Relaxed structures: BaTiO3/LaAl0.5Sc0.5O3 on BaTiO3(001)

Each layer is strained to the substrate's lattice, and an alloy is one ordered cell. In a superlattice, the layers' middles were held while the interfaces relaxed.

Bulk LaAl0.5Sc0.5O3, strained in its (001) plane, started from a⁻a⁻c⁺ tilts (LaAl0.5Sc0.5O3), relaxed in r2SCAN:
{"group": "P2_1/c", "cell": {"a": 5.649, "b": 5.649, "c": 9.579, "beta": 126.05}, "sites": [["Al", "2a", 0, 0, 0], ["La", "4e", 0.2439, 0.5266, 0.2494], ["O", "4e", 0.1715, 0.731, 0.9589], ["O", "4e", 0.2257, 0.2135, 0.96], ["O", "4e", 0.3153, 0.515, 0.7385], ["Sc", "2d", 0.5, 0, 0.5]]}

Bulk LaAl0.5Sc0.5O3, strained in its (001) plane, started from a⁻a⁻c⁻ tilts (LaAl0.5Sc0.5O3), relaxed in r2SCAN:
{"group": "P-1", "cell": {"a": 5.524, "b": 5.543, "c": 5.581, "alpha": 91.81, "beta": 118.85, "gamma": 118.61}, "sites": [["Al", "1a", 0, 0, 0], ["La", "2i", 0.496, 0.7522, 0.2392], ["O", "2i", 0.0809, 0.2913, 0.811], ["O", "2i", 0.0917, 0.8142, 0.8001], ["O", "2i", 0.4804, 0.2409, 0.3194], ["Sc", "1g", 0, 0.5, 0.5]]}

A superlattice of the two layers (6 Al, 11 Ba, 13 La, 72 O, 7 Sc and 11 Ti atoms), relaxed in r2SCAN:
120
Lattice="5.649 0 0 0 5.649 0 0.0376 0 47.1335" pbc="T T T"
Ti 5.594 0.027 0.014
O 4.309 1.417 0.053
O 4.257 4.309 0.054
Ba 2.83 0.038 2.028
Ba 5.631 2.86 2.031
O 0.092 5.645 1.989
O 2.739 2.81 2.092
Ti 0.012 0.108 4.026
O 1.387 1.369 4.039
O 4.265 1.36 3.982
Ti 2.807 2.941 3.997
O 1.421 4.206 4.039
O 4.216 4.2 3.984
Ba 2.829 0.021 6.016
O 2.831 2.813 6.022
Ba 5.644 2.845 6.017
O 5.638 5.64 6.002
Ti 5.649 0 7.988
O 1.412 1.412 7.987
O 4.237 1.412 7.988
Ti 2.825 2.825 7.988
O 1.412 4.237 7.987
O 4.237 4.237 7.988
Ba 2.825 0 9.984
O 5.649 0 9.984
O 2.824 2.824 9.984
Ba 5.649 2.824 9.984
Ti 5.649 0 11.981
O 1.412 1.412 11.982
O 4.237 1.412 11.981
Ti 2.825 2.825 11.981
O 1.412 4.237 11.982
O 4.237 4.237 11.981
Ba 2.824 0 13.978
O 5.649 0 13.978
O 2.825 2.825 13.978
Ba 5.649 2.825 13.978
O 1.426 1.467 15.976
O 4.212 1.471 15.997
Ti 2.822 2.73 15.968
O 1.392 4.285 15.971
O 4.25 4.284 15.993
Ti 5.654 5.549 15.998
Ba 2.814 0.002 17.968
O 2.783 2.83 17.986
Ba 5.65 2.818 17.975
O 0.03 5.64 17.969
O 4.243 1.349 19.911
Ti 5.611 0.088 20.032
Ti 2.843 2.929 19.97
O 4.212 4.215 19.959
O 1.422 1.31 20.085
O 1.468 4.225 20.106
O 2.971 2.671 21.849
O 5.412 0.002 21.945
La 2.816 0.117 21.991
Ba 0.021 2.862 21.985
O 1.564 4.445 23.645
O 1.374 1.383 23.753
Sc 2.838 2.819 23.935
Al 0.073 5.635 23.926
O 4.256 1.25 24.137
O 4.433 4.204 24.154
O 0.415 0.014 25.779
La 5.644 2.707 25.841
La 2.855 5.534 25.803
O 2.431 2.938 25.938
O 4.032 1.305 27.445
O 4.363 4.013 27.481
Sc 5.658 0.005 27.779
Al 2.849 2.839 27.78
O 1.323 1.643 28.06
O 1.655 4.362 28.101
O 3.271 2.731 29.623
La 2.807 0.157 29.703
La 0.047 2.983 29.713
O 5.227 5.567 29.804
O 1.215 1.52 31.328
O 1.515 4.443 31.336
Al 5.663 0 31.646
Sc 2.839 2.825 31.646
O 4.163 1.206 31.956
O 4.463 4.129 31.964
O 0.452 0.085 33.492
La 5.635 2.674 33.577
La 2.873 5.499 33.587
O 2.408 2.909 33.671
O 4.045 1.305 35.2
O 4.346 4.03 35.208
Sc 5.669 0 35.518
Al 2.845 2.825 35.518
O 1.344 1.619 35.828
O 1.644 4.344 35.836
La 2.817 0.15 37.449
O 3.282 2.74 37.364
La 0.054 2.975 37.459
O 5.238 5.564 37.543
O 1.233 1.513 39.061
O 1.525 4.435 39.068
Sc 2.853 2.82 39.377
Al 5.676 5.644 39.371
O 4.179 1.206 39.687
O 4.472 4.128 39.696
O 0.464 0.081 41.202
La 5.649 2.657 41.3
La 2.888 5.483 41.308
O 2.427 2.907 41.396
O 4.022 1.262 42.936
O 4.394 3.983 42.949
Al 2.839 2.812 43.234
Sc 0.049 5.626 43.203
O 1.31 1.648 43.524
O 1.694 4.375 43.53
O 3.237 2.741 45.066
La 2.854 0.108 45.172
La 5.663 2.894 45.185
O 5.303 5.619 45.193
O 1.411 1.375 46.83
O 1.391 4.293 46.825
Sc 2.863 2.859 47.109
